Relaxed structures: Nb2CSe2

In Nb2CSe2, every Nb atom was replaced by V, Ta or W. Each began in the structure of Nb2CSe2, and the atoms and the lattice relaxed within its symmetry.

Nb2CSe2 (R-3m), relaxed in SCAN+rVV10 (VASP):
{"group": "R-3m", "cell": {"a": 3.318, "c": 27.589}, "sites": [["C", "3a", 0, 0, 0], ["Nb", "6c", 0, 0, 0.3753], ["Se", "6c", 0, 0, 0.2265]]}

Nb2CSe2 (R-3m), relaxed in r2SCAN+D3(BJ)+SOC (our DFT code):
{"group": "R-3m", "cell": {"a": 3.32, "c": 27.212}, "sites": [["C", "3a", 0, 0, 0], ["Nb", "6c", 0, 0, 0.3759], ["Se", "6c", 0, 0, 0.2252]]}

V2CSe2 (R-3m), relaxed in rVV10 (our DFT code):
{"group": "R-3m", "cell": {"a": 3.158, "c": 27.076}, "sites": [["C", "3a", 0, 0, 0], ["Se", "6c", 0, 0, 0.2296], ["V", "6c", 0, 0, 0.3724]]}

V2CSe2 (R-3m), relaxed in HSE06+D3(BJ) (our DFT code):
{"group": "R-3m", "cell": {"a": 3.053, "c": 25.735}, "sites": [["C", "3a", 0, 0, 0], ["Se", "6c", 0, 0, 0.2269], ["V", "6c", 0, 0, 0.3738]]}

Ta2CSe2 (R-3m), relaxed in rVV10 (our DFT code):
{"group": "R-3m", "cell": {"a": 3.363, "c": 27.48}, "sites": [["C", "3a", 0, 0, 0], ["Se", "6c", 0, 0, 0.2255], ["Ta", "6c", 0, 0, 0.3755]]}

Ta2CSe2 (R-3m), relaxed in HSE06+D3(BJ) (our DFT code):
{"group": "R-3m", "cell": {"a": 3.275, "c": 26.137}, "sites": [["C", "3a", 0, 0, 0], ["Se", "6c", 0, 0, 0.2219], ["Ta", "6c", 0, 0, 0.3773]]}

W2CSe2 (R-3m), unstable to distortion according to a learned potential, relaxed in rVV10 (our DFT code):
{"group": "R-3m", "cell": {"a": 3.39, "c": 26.426}, "sites": [["C", "3a", 0, 0, 0], ["Se", "6c", 0, 0, 0.2276], ["W", "6c", 0, 0, 0.3715]]}

W2CSe2 (R-3m), unstable to distortion according to a learned potential, relaxed in rev-vdW-DF2 (VASP):
{"group": "R-3m", "cell": {"a": 3.344, "c": 26.414}, "sites": [["C", "3a", 0, 0, 0], ["Se", "6c", 0, 0, 0.2281], ["W", "6c", 0, 0, 0.3715]]}

W2CSe2 (R-3m), unstable to distortion according to a learned potential, relaxed in SCAN+rVV10 (VASP):
{"group": "R-3m", "cell": {"a": 3.345, "c": 26.301}, "sites": [["C", "3a", 0, 0, 0], ["Se", "6c", 0, 0, 0.2295], ["W", "6c", 0, 0, 0.3707]]}

W2CSe2 (R-3m), unstable to distortion according to a learned potential, relaxed in r2SCAN+D3(BJ)+SOC (our DFT code):
{"group": "R-3m", "cell": {"a": 3.341, "c": 26.151}, "sites": [["C", "3a", 0, 0, 0], ["Se", "6c", 0, 0, 0.2284], ["W", "6c", 0, 0, 0.3714]]}

W2CSe2 (R-3m), unstable to distortion according to a learned potential, relaxed in HSE06+D3(BJ) (our DFT code):
{"group": "R-3m", "cell": {"a": 3.299, "c": 25.192}, "sites": [["C", "3a", 0, 0, 0], ["Se", "6c", 0, 0, 0.2249], ["W", "6c", 0, 0, 0.3729]]}

V2CSe2 (R-3m), held on the lattice of Nb2CSe2, relaxed in r2SCAN+D3(BJ) (our DFT code):
{"group": "R-3m", "cell": {"a": 3.32, "c": 27.23}, "sites": [["C", "3a", 0, 0, 0], ["Se", "6c", 0, 0, 0.2356], ["V", "6c", 0, 0, 0.3706]]}

V2CSe2 (R-3m), held on the lattice of Nb2CSe2, relaxed in rVV10 (our DFT code):
{"group": "R-3m", "cell": {"a": 3.361, "c": 27.541}, "sites": [["C", "3a", 0, 0, 0], ["Se", "6c", 0, 0, 0.2349], ["V", "6c", 0, 0, 0.3703]]}

V2CSe2 (R-3m), held on the lattice of Nb2CSe2, relaxed in HSE06+D3(BJ) (our DFT code):
{"group": "R-3m", "cell": {"a": 3.265, "c": 26.173}, "sites": [["C", "3a", 0, 0, 0], ["Se", "6c", 0, 0, 0.2324], ["V", "6c", 0, 0, 0.3717]]}
